Relaxed point defects in MgCd3S4 (P-43m)

Each is one defect in a periodic cell, named by the atoms that it adds and removes. Nearby atoms may have rearranged, and its site needn't be the most stable one. Unless it was free, the lattice is the bulk crystal's, which may come from another functional.

Mg in place of one S atom (Cd18Mg7S23, charge +3, atomic moments summing to 0.4 μB), relaxed in r2SCAN+rVV10:
48
Lattice="-5.7987 -5.7987 5.7987 -5.7987 5.7987 5.7987 -5.7987 0 -11.5974" pbc="T T T"
S -7.209 -1.232 -10.095
Cd -8.983 -0.23 -8.364
S -7.149 1.375 -7.456
S -10.309 -1.667 -6.929
Cd -8.323 -2.755 -5.885
Mg -5.708 0.084 -5.877
Cd -8.605 2.78 -5.858
Mg -11.654 -0.056 -5.665
S -7.072 -1.29 -4.364
S -10.131 1.376 -4.416
S -12.983 -1.679 -4.343
Cd -10.99 -2.968 -2.965
Cd -11.464 2.938 -2.97
Cd -14.386 -0.057 -2.922
Cd -2.937 0.024 -2.928
Cd -8.576 0.109 -2.857
S -15.844 -1.535 -1.507
S -12.915 1.418 -1.49
S -7.149 -4.269 -1.408
S -4.305 -1.404 -1.385
S -10.04 -1.333 -1.383
S -7.08 1.483 -1.359
S -10.124 4.421 -1.442
Mg -11.52 0.043 -0.018
Mg -5.713 -0.011 0.007
Cd -8.612 2.959 0.022
Cd -8.571 -2.786 0.072
S -13.006 -1.395 1.288
S -10.109 -4.326 1.357
S -4.154 1.363 1.403
S -10.114 1.456 1.37
S -7.066 -1.37 1.527
Mg -1.557 1.458 1.507
S -7.124 4.433 1.483
Cd -11.594 -2.899 2.795
Cd -5.717 2.793 2.816
Cd -5.803 -3.026 2.944
Cd -8.593 0.131 2.878
Cd -11.474 2.93 2.873
Cd -14.177 -0.173 3.093
S -10.323 -1.194 4.21
S -7.118 1.453 4.477
S -7.261 -4.376 4.592
Mg -6.14 5.207 5.248
Cd -8.944 -2.594 5.586
Mg -11.596 0.103 5.843
Cd -8.692 2.906 5.858
S -10.104 1.393 7.277

Mg in place of one S atom (Cd18Mg7S23, charge +1, atomic moments summing to 0.5 μB), relaxed in r2SCAN+rVV10:
48
Lattice="-5.7987 -5.7987 5.7987 -5.7987 5.7987 5.7987 -5.7987 0 -11.5974" pbc="T T T"
S -7.325 1.343 -7.141
S -10.085 -1.642 -7.023
Mg -11.574 -0.142 -5.776
Mg -5.847 -0.05 -5.833
Cd -8.725 2.942 -5.805
Cd -8.781 -3.469 -5.688
S -10.242 1.433 -4.443
S -4.504 1.399 -4.375
S -12.927 -1.583 -4.338
S -7.272 -1.477 -4.311
Cd -11.56 -3.324 -2.985
Mg -8.723 -2.809 -2.88
Cd -2.947 0.025 -2.927
Cd -8.674 0.282 -2.908
Cd -11.569 2.946 -2.899
S -10.149 4.555 -1.567
S -7.331 -4.305 -1.528
S -12.925 1.336 -1.528
S -10.07 -1.422 -1.438
S -4.327 -1.409 -1.358
S -7.157 1.487 -1.364
Cd -8.73 3.03 -0.101
Mg -11.594 -0.029 -0.032
Mg -5.787 -0.002 0.014
Cd -8.685 -2.91 0.237
S -10.128 1.413 1.316
S -1.447 -1.385 1.447
S -13.086 -1.327 1.399
S -7.234 4.433 1.392
S -7.143 -1.405 1.482
S -4.391 1.373 1.457
Cd -14.908 0.286 2.343
Cd -5.706 -2.92 2.932
Cd -11.651 -2.792 2.882
Cd -8.674 0.038 2.906
Cd -11.381 2.885 2.901
Cd -5.829 2.895 2.869
Cd -3.01 -0.102 3.008
S -7.274 -4.329 4.357
S -10.204 -1.354 4.38
S -7.145 1.367 4.423
Mg -6.063 5.631 5.575
Mg -11.671 0.044 5.735
Cd -8.768 -2.879 5.833
Cd -8.66 2.829 5.83
S -10.203 1.36 7.18
Cd -8.643 -0.072 8.6
S -10.203 -1.371 10.154

Mg in place of one S atom (Cd18Mg7S23, charge -1, atomic moments summing to 0.5 μB), relaxed in r2SCAN+rVV10:
48
Lattice="-5.7987 -5.7987 5.7987 -5.7987 5.7987 5.7987 -5.7987 0 -11.5974" pbc="T T T"
Cd -8.766 -0.135 -8.536
S -7.222 1.421 -7.275
S -10.095 -1.597 -6.957
Mg -5.895 -0.042 -5.886
Cd -8.707 2.896 -5.888
Mg -11.571 -0.075 -5.747
Cd -9.406 -3.96 -5.618
S -4.481 1.391 -4.459
S -10.2 1.463 -4.398
S -7.264 -1.454 -4.319
S -13.02 -1.396 -4.324
Cd -11.766 -3.715 -3.748
Mg -8.766 -2.901 -2.957
Cd -2.97 -0.008 -3.006
Cd -8.616 0.233 -2.898
Cd -11.629 2.917 -2.866
Cd -14.452 0.021 -2.835
S -10.132 4.535 -1.562
S -10.045 -1.429 -1.494
S -7.186 -4.217 -1.374
S -4.316 -1.395 -1.36
S -13.005 1.462 -1.339
S -7.124 1.497 -1.342
Mg -11.569 -0.038 -0.104
Cd -8.744 3.009 -0.095
Mg -5.746 0.02 0.034
Cd -8.685 -2.814 0.215
S -12.954 -1.459 1.332
S -10.143 1.408 1.329
S -1.443 -1.393 1.427
S -7.207 4.393 1.379
S -7.127 -1.347 1.509
S -4.34 1.379 1.471
Cd -14.55 0.188 2.496
Cd -11.562 -2.854 2.89
Cd -8.677 0.069 2.929
Cd -11.411 2.945 2.871
Cd -5.779 2.902 2.891
Cd -5.732 -2.874 3.025
S -7.397 -4.331 4.262
S -10.209 -1.331 4.396
S -7.151 1.405 4.426
S -4.47 4.438 4.413
Mg -5.99 -5.697 5.717
Cd -8.718 -2.836 5.845
Mg -11.62 0.075 5.814
Cd -8.667 2.842 5.862
S -10.207 1.414 7.265

Mg in place of one S atom (Cd18Mg7S23, charge -3, atomic moments summing to 0.4 μB), relaxed in r2SCAN+rVV10:
48
Lattice="-5.7987 -5.7987 5.7987 -5.7987 5.7987 5.7987 -5.7987 0 -11.5974" pbc="T T T"
Cd -8.651 0.009 -8.627
S -7.208 1.45 -7.157
S -10.116 -1.35 -7.114
Cd -9.42 -3.822 -5.89
Mg -11.584 -5.703 -5.791
Mg -5.894 -0.046 -5.811
Cd -8.665 2.962 -5.816
Mg -11.576 -0.001 -5.736
S -4.443 1.395 -4.42
S -10.166 1.484 -4.375
S -7.236 -1.43 -4.253
S -13.011 -1.337 -4.32
Cd -11.656 -3.731 -3.672
Mg -8.893 -2.96 -3.08
Cd -2.938 -0.008 -2.964
Cd -8.62 0.223 -2.86
Cd -11.572 2.987 -2.871
Cd -14.474 0.047 -2.799
S -7.26 -4.307 -1.449
S -9.992 -1.405 -1.422
S -4.333 -1.413 -1.362
S -12.867 1.433 -1.416
S -10.153 4.484 -1.407
S -7.108 1.506 -1.324
Mg -11.553 -0.059 -0.067
Mg -5.761 -0.009 0.027
Cd -8.761 2.954 -0.031
Cd -8.623 -2.878 0.166
S -12.97 -1.365 1.415
S -1.445 -1.42 1.379
S -10.149 1.372 1.402
S -4.343 1.391 1.387
S -7.205 4.377 1.388
S -7.115 -1.386 1.52
Cd -15.116 0.16 2.192
Cd -11.575 -2.829 2.866
Cd -8.683 0.002 2.945
Cd -5.783 2.842 2.86
Cd -11.471 2.894 2.927
Cd -5.701 -2.896 3.089
S -7.327 -4.397 4.323
S -4.459 4.342 4.347
S -10.193 -1.376 4.434
S -7.201 1.413 4.412
Mg -11.665 0.063 5.768
Cd -8.62 -2.843 5.861
Cd -8.708 2.822 5.888
S -10.265 1.388 7.252

Cd in place of one S atom (Cd19Mg6S23, charge +4), loosely relaxed in r2SCAN+rVV10:
48
Lattice="-5.7987 -5.7987 5.7987 -5.7987 5.7987 5.7987 -5.7987 0 -11.5974" pbc="T T T"
S -7.24 -1.411 -10.133
S -7.288 1.313 -7.226
Cd -8.353 -2.6 -6.322
Mg -5.763 0.043 -5.865
Cd -8.798 2.848 -5.854
S -10.254 1.378 -4.468
S -7.209 -1.469 -4.352
S -4.462 1.325 -4.345
Cd -11.614 2.837 -2.984
Cd -2.892 -0.007 -2.885
Cd -8.705 0.321 -2.925
Cd -8.592 -2.789 -2.79
Cd -12.12 -2.577 -2.589
S -13 1.291 -1.492
S -10.158 -1.451 -1.433
S -4.351 -1.394 -1.37
S -7.192 1.455 -1.399
S -10.275 4.282 -1.384
Mg -5.825 -0.018 -0.031
Mg -11.651 0.038 0.063
Cd -8.691 2.862 0.06
Cd -8.719 -2.936 0.355
S -13.027 -1.497 1.319
S -4.464 1.424 1.341
S -7.183 -1.389 1.429
S -10.118 1.287 1.382
S -7.251 4.408 1.394
Cd -3.032 0.032 2.786
Cd -5.827 2.882 2.838
Cd -11.571 -2.901 2.897
Cd -5.807 -2.929 2.873
Cd -11.225 2.847 2.895
Cd -8.627 -0.023 2.976
Cd -14.179 -0.537 3.24
S -10.226 -1.384 4.347
S -7.235 -4.345 4.372
S -4.438 -1.409 4.35
S -13.052 1.439 4.35
S -7.197 1.452 4.388
Mg -6.143 5.463 5.461
Cd -8.797 -2.928 5.742
Mg -5.855 -0.022 5.746
Cd -8.687 2.87 5.819
Mg -11.55 -0.075 5.859
S -7.284 -1.421 7.118
S -10.241 1.443 7.153
Cd -8.797 0.016 8.576
S -10.172 -1.421 10.119

Cd in place of one S atom (Cd19Mg6S23, charge -2), loosely relaxed in r2SCAN+rVV10:
48
Lattice="-5.7987 -5.7987 5.7987 -5.7987 5.7987 5.7987 -5.7987 0 -11.5974" pbc="T T T"
S -7.072 -1.236 -10.266
Cd -8.631 0.059 -8.747
S -7.335 1.378 -7.04
Cd -9.207 -3.381 -6.46
Mg -11.468 -5.315 -5.762
Mg -5.912 -0.14 -5.76
Cd -8.721 2.983 -5.712
S -7.401 -1.611 -4.49
S -4.397 1.277 -4.438
S -10.178 1.408 -4.384
Cd -9.636 -4.114 -3.966
Cd -12.015 -3.248 -3.259
Cd -11.469 3.052 -2.972
Cd -5.927 -2.904 -2.924
Cd -8.769 -0.165 -2.944
Cd -2.881 -0.087 -2.949
Cd -5.744 2.75 -2.906
Cd -14.449 0.062 -2.735
S -10.358 -1.525 -1.532
S -7.252 1.318 -1.461
S -12.746 1.464 -1.516
S -4.405 -1.421 -1.424
S -16.023 -1.319 -1.305
S -10.094 4.37 -1.304
Cd -8.853 -2.946 -0.135
Mg -11.552 -0.035 -0.023
Mg -5.823 -0.018 -0.016
Cd -8.669 2.797 0.034
S -7.366 -1.366 1.311
S -4.403 1.43 1.361
S -7.126 4.308 1.425
S -12.869 -1.488 1.456
S -10.215 1.396 1.459
Cd -5.916 -2.788 2.796
Cd -8.717 0.019 2.942
Cd -5.7 2.895 2.992
Cd -14.115 -0.045 3.198
S -4.506 -1.225 4.212
S -7.283 -4.336 4.265
S -10.236 -1.422 4.372
S -7.239 1.466 4.402
S -12.73 1.481 4.731
Cd -8.702 -2.884 5.754
Mg -5.824 0.048 5.811
Cd -8.634 3.013 5.849
Mg -11.396 -0.02 6.004
S -7.38 -1.256 7.151
S -10.079 1.531 7.338

Cd in place of one S atom (Cd19Mg6S23, charge -4), relaxed in r2SCAN+rVV10:
48
Lattice="-5.7987 -5.7987 5.7987 -5.7987 5.7987 5.7987 -5.7987 0 -11.5974" pbc="T T T"
Cd -8.562 0.077 -8.653
S -10.148 -1.193 -7.192
S -7.147 1.518 -7.149
Cd -9.551 -3.772 -6.051
Mg -5.796 0.047 -5.801
Cd -8.62 2.987 -5.754
Mg -11.566 5.781 -5.754
Mg -11.569 0.082 -5.731
S -7.103 -1.272 -4.26
S -13.049 -1.222 -4.344
S -10.139 1.499 -4.335
Cd -11.793 -3.701 -3.802
Cd -9.096 -3.08 -3.381
Cd -2.929 -0.033 -2.96
Cd -5.8 -2.893 -2.84
Cd -8.638 0.135 -2.826
Cd -11.546 3.008 -2.829
Cd -14.484 0.085 -2.735
S -4.353 -1.416 -1.366
S -12.866 1.469 -1.361
S -10.046 -1.311 -1.313
S -7.103 1.492 -1.316
S -10.124 4.454 -1.318
Cd -8.582 -2.86 0.024
Mg -11.557 0.005 0.029
Mg -5.756 -0.013 0.034
Cd -8.737 2.909 0.017
S -10.133 -4.347 1.387
S -4.315 1.395 1.357
S -7.18 4.351 1.415
S -12.921 -1.359 1.489
S -7.106 -1.405 1.507
S -10.153 1.415 1.494
Cd -15.342 -0.091 2.042
Cd -5.767 2.796 2.848
Cd -11.535 -2.861 2.884
Cd -8.675 -0.03 2.933
Cd -5.698 -2.879 3.125
S -7.299 -4.45 4.329
S -4.431 4.274 4.322
S -13.005 1.386 4.394
S -7.232 1.431 4.397
S -10.145 -1.41 4.452
Mg -11.623 0.013 5.797
Cd -8.552 -2.857 5.862
Cd -8.777 2.795 5.872
S -7.295 4.293 7.187
S -10.285 1.381 7.286

Cd in place of one S atom (Cd19Mg6S23, charge +3, atomic moments summing to 0.5 μB), relaxed in r2SCAN+rVV10:
48
Lattice="-5.7987 -5.7987 5.7987 -5.7987 5.7987 5.7987 -5.7987 0 -11.5974" pbc="T T T"
S -7.226 -1.416 -10.133
S -7.262 1.326 -7.203
Cd -8.436 -2.694 -6.163
Mg -5.798 0.003 -5.798
Cd -8.769 2.853 -5.822
S -10.215 1.372 -4.419
S -4.44 1.378 -4.375
S -7.22 -1.466 -4.289
Cd -8.973 -3.18 -3.175
Cd -11.593 2.849 -2.95
Cd -2.906 0.019 -2.907
Cd -8.674 0.197 -2.887
Cd -11.969 -2.677 -2.662
S -12.99 1.311 -1.468
S -7.248 -4.295 -1.448
S -10.095 -1.454 -1.438
S -4.336 -1.38 -1.37
S -7.188 1.466 -1.391
S -10.254 4.333 -1.388
Mg -11.589 0.001 0.019
Mg -5.818 -0.008 -0.022
Cd -8.692 2.888 0.047
Cd -8.688 -2.901 0.233
S -13.015 -1.461 1.333
S -7.181 -1.378 1.444
S -10.151 1.347 1.392
S -4.436 1.417 1.37
S -7.235 4.423 1.399
Cd -2.995 0.02 2.829
Cd -5.825 2.89 2.843
Cd -11.576 -2.887 2.901
Cd -5.793 -2.919 2.872
Cd -11.343 2.887 2.92
Cd -8.657 0.004 2.951
Cd -14.265 -0.373 3.139
S -7.23 -4.339 4.376
S -10.22 -1.372 4.364
S -4.419 -1.417 4.376
S -7.191 1.443 4.393
Mg -6.113 5.498 5.493
Cd -8.787 -2.91 5.76
Mg -11.599 -0.018 5.808
Mg -5.829 -0.006 5.772
Cd -8.69 2.872 5.817
S -7.252 -1.426 7.145
S -10.225 1.422 7.168
Cd -8.765 0.005 8.606
S -10.168 -1.424 10.142

Cd in place of one S atom (Cd19Mg6S23, charge -1, atomic moments summing to 0.5 μB), relaxed in r2SCAN+rVV10:
48
Lattice="-5.7987 -5.7987 5.7987 -5.7987 5.7987 5.7987 -5.7987 0 -11.5974" pbc="T T T"
S -7.263 1.343 -7.077
Cd -9.341 -3.511 -6.814
Mg -11.359 -5.545 -6.03
Mg -11.522 -0.035 -5.825
Mg -6.026 -0.215 -5.657
Cd -8.678 2.935 -5.729
S -12.771 4.595 -4.545
S -7.532 -1.702 -4.395
S -12.882 -1.526 -4.448
S -4.53 1.294 -4.386
S -10.15 1.381 -4.398
Cd -9.59 -3.929 -4.225
Cd -14.315 -0.116 -2.983
Cd -2.954 -0.068 -2.956
Cd -11.475 3.023 -3.014
Cd -8.768 -0.12 -2.866
Cd -5.813 2.879 -2.88
Cd -5.962 -2.863 -2.802
Cd -11.556 -2.997 -2.685
S -12.819 1.423 -1.613
S -15.894 -1.449 -1.491
S -4.402 -1.419 -1.372
S -7.258 1.377 -1.429
S -10.232 4.341 -1.25
S -10.294 -1.296 -1.214
S -7.099 -4.356 -1.091
Cd -8.863 -2.937 0.037
Mg -5.823 0.016 -0.015
Mg -11.721 0.124 0.14
Cd -8.709 2.814 0.059
S -7.347 -1.323 1.344
S -4.365 1.442 1.316
S -7.177 4.326 1.441
S -13.052 -1.383 1.539
S -10.259 1.479 1.546
Cd -5.907 -2.797 2.744
Cd -2.753 0.105 2.746
Cd -5.753 2.825 2.918
Cd -8.735 0.052 2.959
Cd -14.458 0.032 3.239
S -4.415 -1.22 4.093
S -7.245 -4.374 4.218
S -10.205 -1.405 4.414
S -7.195 1.415 4.444
Cd -8.638 -2.897 5.722
Cd -8.593 3.007 5.838
Mg -11.472 -0.014 5.973
S -10.047 1.483 7.297

Cd in place of one S atom (Cd19Mg6S23, charge -3, atomic moments summing to 0.5 μB), relaxed in r2SCAN+rVV10:
48
Lattice="-5.7987 -5.7987 5.7987 -5.7987 5.7987 5.7987 -5.7987 0 -11.5974" pbc="T T T"
Cd -8.642 -0.02 -8.617
S -10.106 -1.411 -7.129
S -7.262 1.464 -7.107
Cd -9.373 -3.856 -6.014
Mg -11.581 -5.749 -5.792
Mg -5.803 0.054 -5.81
Cd -8.697 3.002 -5.761
Mg -11.536 -0.048 -5.728
S -10.167 1.464 -4.36
S -12.939 -1.457 -4.334
S -7.083 -1.254 -4.226
Cd -11.76 -3.836 -3.586
Cd -9.054 -2.941 -3.336
Cd -2.957 0.01 -2.952
Cd -11.566 3.006 -2.888
Cd -5.776 -2.898 -2.805
Cd -14.398 -0.057 -2.832
Cd -8.617 0.208 -2.811
S -12.862 1.421 -1.463
S -10.145 4.502 -1.421
S -4.328 -1.408 -1.348
S -10.043 -1.279 -1.319
S -7.097 1.552 -1.307
Cd -8.594 -2.857 0.025
Mg -11.577 0.026 0.021
Mg -5.748 0.015 0.021
Cd -8.759 2.98 -0.014
S -10.179 -4.307 1.389
S -4.322 1.388 1.408
S -7.206 4.371 1.44
S -7.113 -1.379 1.48
S -13.047 -1.281 1.466
S -10.161 1.45 1.459
Cd -15.292 0.117 2.13
Cd -11.605 -2.787 2.85
Cd -8.682 0.003 2.909
Cd -5.801 2.804 2.878
Cd -5.722 -2.891 3.015
S -7.281 -4.405 4.326
S -4.453 4.326 4.32
S -10.167 -1.381 4.424
S -12.997 1.383 4.419
S -7.186 1.356 4.433
Cd -8.637 -2.869 5.82
Mg -11.614 0.018 5.829
Cd -8.723 2.791 5.857
S -7.273 4.343 7.161
S -10.198 1.344 7.293

One interstitial Cd atom (Cd37Mg12S48, charge +2), relaxed in r2SCAN+rVV10:
97
Lattice="5.7987 11.5974 5.7987 5.7987 5.7987 -11.5974 -5.7987 11.5974 -5.7987" pbc="T T T"
S 1.389 18.793 -15.985
Cd 2.909 17.372 -14.252
S 4.366 12.989 -12.999
S 1.368 15.923 -12.962
S 4.427 18.838 -12.967
S 4.388 24.6 -12.98
Mg 5.791 11.603 -11.585
Cd 2.904 14.467 -11.552
Mg -0.012 17.378 -11.565
Mg 5.805 17.379 -11.568
Mg 5.778 23.158 -11.59
Cd 2.887 20.293 -11.55
S 4.401 10.157 -10.208
S 1.402 12.965 -10.175
S -1.434 15.96 -10.18
S 4.386 15.969 -10.184
S 1.403 18.779 -10.18
S 4.379 21.777 -10.173
S 7.16 24.563 -10.145
Cd 0.084 14.557 -8.766
Cd 2.941 11.586 -8.708
Cd 8.681 11.616 -8.675
Cd 5.799 14.483 -8.697
Cd 2.904 17.383 -8.697
Cd 8.655 17.388 -8.715
Cd 0.004 20.281 -8.696
Cd 5.788 20.279 -8.703
Cd 2.88 23.18 -8.695
Cd 8.693 23.156 -8.685
Cd 5.751 26.067 -8.68
Cd 5.725 8.758 -8.613
S 4.402 7.163 -7.215
S 1.464 10.143 -7.236
S 7.225 10.172 -7.201
S -1.387 12.991 -7.207
S 4.404 12.983 -7.212
S 1.417 15.965 -7.194
S 7.205 15.97 -7.219
S 4.398 18.778 -7.219
S 10.149 18.817 -7.243
S 1.401 21.769 -7.206
S 7.195 21.768 -7.215
S 4.373 24.574 -7.194
Cd 2.901 20.266 -5.852
Cd 2.944 8.673 -5.796
Cd -2.9 11.562 -5.796
Mg 0.205 11.574 -5.789
Mg 5.799 11.579 -5.793
Cd 2.944 14.491 -5.808
Cd 8.648 14.472 -5.797
Cd -2.896 14.722 -5.798
Mg 0.018 17.399 -5.811
Mg 5.805 17.38 -5.813
Mg 11.396 17.377 -5.808
Cd 8.671 20.295 -5.807
Mg 5.806 23.179 -5.819
S 1.41 7.204 -4.412
S -1.379 10.159 -4.374
S 4.397 10.168 -4.388
S 1.454 13.025 -4.364
S 7.194 12.981 -4.385
S 10.142 15.943 -4.368
S 4.41 15.977 -4.4
S 1.434 18.794 -4.398
S 7.218 18.783 -4.409
S 4.424 21.727 -4.426
S -1.37 16.017 -4.341
Cd 2.882 23.171 -3.139
Cd -0.112 20.182 -3.007
Cd 2.914 5.82 -2.912
Cd 2.941 11.589 -2.892
Cd 0.04 14.5 -2.88
Cd 5.796 14.48 -2.909
Cd 2.906 17.351 -2.925
Cd 8.669 17.385 -2.894
Cd 5.841 20.272 -2.921
Cd 0.11 8.588 -2.788
S 1.371 4.417 -1.455
S 4.437 18.761 -1.457
S 4.389 7.2 -1.402
S 1.418 10.202 -1.408
S 4.389 13.011 -1.405
S 1.418 15.999 -1.401
S 7.2 15.969 -1.417
S 1.379 21.757 -1.424
Cd 2.9 8.689 0
Mg 5.781 11.581 -0.031
Cd 2.897 14.491 -0.003
Cd 8.694 14.495 -0.034
Mg 5.814 17.364 -0.003
Cd 2.899 20.039 -0.005
S 1.414 7.201 1.404
S 4.38 10.199 1.408
S 1.404 13.011 1.398
S 7.159 13.035 1.374
S 4.378 15.997 1.397
Cd 5.757 14.504 2.88

One Mg vacancy (Cd36Mg11S48, charge -2), relaxed in r2SCAN+rVV10:
95
Lattice="5.7987 11.5974 5.7987 5.7987 5.7987 -11.5974 -5.7987 11.5974 -5.7987" pbc="T T T"
S 1.417 15.984 -13.025
Mg 0.012 11.591 -11.601
Cd 2.895 14.504 -11.624
Mg 0.008 17.396 -11.631
Cd 2.907 20.299 -11.625
S 4.391 10.179 -10.187
S 1.417 13.013 -10.19
S -1.398 15.996 -10.203
S 4.396 15.981 -10.191
S 1.414 18.808 -10.198
S 4.395 21.778 -10.192
Cd 5.864 8.618 -8.783
Cd 5.749 26.157 -8.782
Cd 2.909 11.58 -8.713
Cd -0.02 14.486 -8.697
Cd 5.828 14.509 -8.69
Cd 2.911 17.404 -8.702
Cd 0.008 20.302 -8.702
Cd 5.829 20.3 -8.698
Cd 2.915 23.217 -8.706
S 4.394 7.204 -7.226
S 1.403 10.197 -7.207
S 7.195 10.176 -7.223
S -1.415 13.011 -7.212
S 4.392 13.009 -7.212
S 1.411 15.992 -7.218
S 7.228 15.99 -7.214
S 4.4 18.809 -7.207
S 1.421 21.79 -7.214
S 7.229 21.776 -7.193
S 4.42 24.605 -7.216
Cd 8.79 20.212 -5.869
Mg 0.009 5.797 -5.806
Cd 2.908 8.683 -5.833
Mg -0.026 11.597 -5.801
Mg 5.81 11.593 -5.811
Cd 2.905 14.503 -5.8
Cd 8.779 14.559 -5.751
Mg -0.005 17.392 -5.795
Mg 5.83 17.396 -5.8
Cd 2.908 20.302 -5.779
Cd 2.904 26.084 -5.814
Cd -2.982 14.416 -5.741
S -4.482 12.915 -4.487
S 10.28 16.061 -4.486
S 1.415 7.215 -4.393
S -1.419 10.188 -4.389
S 4.386 10.189 -4.399
S 1.408 13.009 -4.395
S 7.212 13.006 -4.411
S -1.419 15.974 -4.412
S 4.395 15.991 -4.389
S 1.398 18.807 -4.395
S 7.229 18.805 -4.396
S 4.397 21.801 -4.384
Cd -2.979 11.667 -2.984
Cd 8.784 17.321 -2.989
Cd 2.896 5.786 -2.901
Cd -0.02 8.705 -2.915
Cd 2.902 11.603 -2.9
Cd -0.021 14.5 -2.903
Cd 5.827 14.501 -2.902
Cd -2.891 17.387 -2.899
Cd 2.903 17.419 -2.896
Cd 5.808 20.28 -2.917
Cd 0.059 20.362 -2.828
Cd 2.83 23.133 -2.834
S 1.421 4.384 -1.421
S -1.397 7.197 -1.406
S 4.396 7.211 -1.416
S 1.413 10.182 -1.412
S -1.41 12.986 -1.419
S 4.399 13.008 -1.412
S 1.415 15.98 -1.418
S 7.226 16.002 -1.419
S -1.41 18.795 -1.422
S 4.396 18.811 -1.398
S 1.328 21.865 -1.331
Cd 2.829 20.361 -0.064
Mg 0.006 5.768 -0.004
Cd 2.914 8.708 0.02
Mg 0.007 11.6 -0.002
Mg 5.808 11.597 0.018
Cd 2.907 14.499 0.015
Mg 0.006 17.409 -0.005
S 1.407 7.2 1.4
S 4.394 10.188 1.413
S 1.421 12.99 1.411
S 7.222 13.013 1.403
S 4.413 15.983 1.407
S 1.422 18.797 1.407
Cd 2.9 17.387 2.889
Cd 2.992 11.671 2.977
Cd 5.748 14.426 2.959
S 4.498 12.92 4.473

One Cd vacancy (Cd35Mg12S48, charge -2), relaxed in r2SCAN+rVV10:
95
Lattice="5.7987 11.5974 5.7987 5.7987 5.7987 -11.5974 -5.7987 11.5974 -5.7987" pbc="T T T"
Mg 0.028 17.441 -17.337
S 1.262 18.888 -15.905
Cd 2.793 17.491 -14.579
Cd 2.895 11.596 -14.473
Cd 0.002 14.519 -14.495
S 1.425 15.98 -13.007
S 4.353 18.802 -13.008
S 4.36 24.574 -13.023
Mg -0.026 17.443 -11.657
Cd 2.786 20.37 -11.71
Mg 5.765 11.543 -11.551
Mg 0.02 11.592 -11.586
Cd -2.885 14.512 -11.598
Cd 2.894 14.482 -11.601
Mg 5.764 17.408 -11.612
Mg 5.775 23.192 -11.597
Cd 3.012 8.77 -11.484
S 1.43 12.984 -10.166
S -1.383 15.988 -10.192
S 4.389 15.981 -10.181
S 1.419 18.803 -10.196
S 7.193 18.803 -10.193
S 4.37 21.761 -10.207
S 4.54 10.107 -10.097
Cd 3.013 11.5 -8.762
Cd 0.054 8.703 -8.687
Cd -2.895 11.607 -8.667
Cd 0.005 14.479 -8.692
Cd 5.796 14.47 -8.697
Cd 2.895 17.41 -8.704
Cd 8.696 17.411 -8.685
Cd 5.796 20.314 -8.692
Cd 2.906 23.192 -8.716
Cd 3.009 5.893 -8.62
Cd 8.577 11.498 -8.637
S 4.537 7.29 -7.294
S 7.055 10.102 -7.303
S 1.441 10.198 -7.199
S -1.419 13.025 -7.181
S 4.382 13.009 -7.193
S 1.404 16 -7.2
S 7.202 15.981 -7.209
S 4.399 18.801 -7.193
S 10.182 18.802 -7.202
S 1.41 21.786 -7.208
S 7.225 21.763 -7.183
S 4.397 24.592 -7.205
Cd 3.007 8.624 -5.904
Mg 5.833 11.541 -5.852
Mg 0.014 5.802 -5.792
Cd -2.902 8.717 -5.789
Mg 0.006 11.588 -5.811
Cd 2.899 14.495 -5.802
Cd 8.7 14.484 -5.793
Mg -0.031 17.388 -5.789
Mg 5.827 17.406 -5.776
Cd 2.905 20.303 -5.79
Cd -3.013 14.424 -5.703
S 1.426 7.231 -4.412
S -1.422 10.212 -4.382
S 4.377 10.196 -4.392
S 1.39 13.023 -4.384
S 7.192 12.996 -4.391
S -1.448 15.994 -4.398
S 4.387 15.998 -4.38
S 10.174 15.978 -4.391
S 1.397 18.81 -4.392
S 7.239 18.804 -4.383
S 4.394 21.786 -4.37
Cd 0.004 2.903 -2.866
Cd 2.899 5.798 -2.92
Cd -0.004 8.703 -2.921
Cd 5.799 8.7 -2.936
Cd 2.894 11.597 -2.917
Cd -0.064 14.499 -2.905
Cd 5.817 14.51 -2.893
Cd 2.895 17.409 -2.888
Cd -0.029 20.288 -2.884
S 1.426 4.401 -1.417
S -1.391 7.203 -1.409
S 4.394 7.219 -1.421
S 1.398 10.202 -1.411
S 4.386 13.014 -1.407
S 1.393 15.986 -1.417
S 7.225 16.004 -1.415
S 4.394 18.815 -1.403
S 1.391 21.785 -1.408
Cd 2.886 8.695 -0.005
Mg 5.804 11.604 0.002
Cd 2.889 14.505 0.002
S 1.412 7.211 1.397
S 4.384 10.196 1.403
S 7.214 13.012 1.412
S 4.389 15.987 1.412
S 1.406 18.796 1.407
